Relaxed structures from a DFT study of the reaction MoCl4* → MoCl3* + Cl* on Mo(110) precovered with 6.2 O per nm²

They can include metastable forms and reference structures, such as a clean host or a free molecule. Learned potentials proposed many of the starting structures, and made any amorphous part.

A slab (Mo64O7), relaxed in rev-vdW-DF2 with the first 32 atoms held:
71
Lattice="10.9074 0 0 -3.6358 10.2836 0 0 0 22.5" pbc="T T F"
Mo 0 0 6
Mo 2.727 0 6
Mo 5.454 0 6
Mo 8.181 0 6
Mo -0.909 2.571 6
Mo 1.818 2.571 6
Mo 4.545 2.571 6
Mo 7.272 2.571 6
Mo -1.818 5.142 6
Mo 0.909 5.142 6
Mo 3.636 5.142 6
Mo 6.363 5.142 6
Mo -2.727 7.713 6
Mo 0 7.713 6
Mo 2.727 7.713 6
Mo 5.454 7.713 6
Mo 0.909 1.285 8.226
Mo 3.636 1.285 8.226
Mo 6.363 1.285 8.226
Mo 9.089 1.285 8.226
Mo 0 3.856 8.226
Mo 2.727 3.856 8.226
Mo 5.454 3.856 8.226
Mo 8.181 3.856 8.226
Mo -0.909 6.427 8.226
Mo 1.818 6.427 8.226
Mo 4.545 6.427 8.226
Mo 7.272 6.427 8.226
Mo -1.818 8.998 8.226
Mo 0.909 8.998 8.226
Mo 3.636 8.998 8.226
Mo 6.363 8.998 8.226
Mo 7.309 2.544 10.445
Mo 1.821 2.551 10.442
Mo -2.708 7.716 10.44
Mo 0.016 7.702 10.44
Mo 5.473 7.716 10.442
Mo -0.906 10.264 10.439
Mo -0.893 2.556 10.466
Mo 4.557 2.554 10.492
Mo -1.802 5.142 10.502
Mo 0.906 5.142 10.468
Mo 3.636 5.142 10.497
Mo 6.383 5.136 10.492
Mo 2.726 7.715 10.468
Mo -3.628 10.278 10.453
Mo 1.823 10.269 10.503
Mo 4.564 10.274 10.465
Mo 0.952 1.299 12.587
Mo 9.137 1.252 12.625
Mo -1.804 8.989 12.554
Mo 6.364 8.953 12.587
Mo 6.502 1.22 12.686
Mo 3.64 1.35 12.686
Mo 5.681 3.695 12.714
Mo 8.287 3.747 12.685
Mo 0.203 3.833 12.667
Mo 2.775 3.881 12.677
Mo 4.537 6.372 12.677
Mo 7.211 6.403 12.686
Mo -0.977 6.47 12.71
Mo 1.76 6.468 12.747
Mo 3.725 8.816 12.665
Mo 0.846 9.047 12.71
O 5.072 0.405 13.816
O 4.129 2.949 13.85
O 8.58 5.366 13.815
O 5.867 5.41 13.85
O 0.347 5.461 13.864
O 3.142 5.49 13.871
O 2.238 8.134 13.864
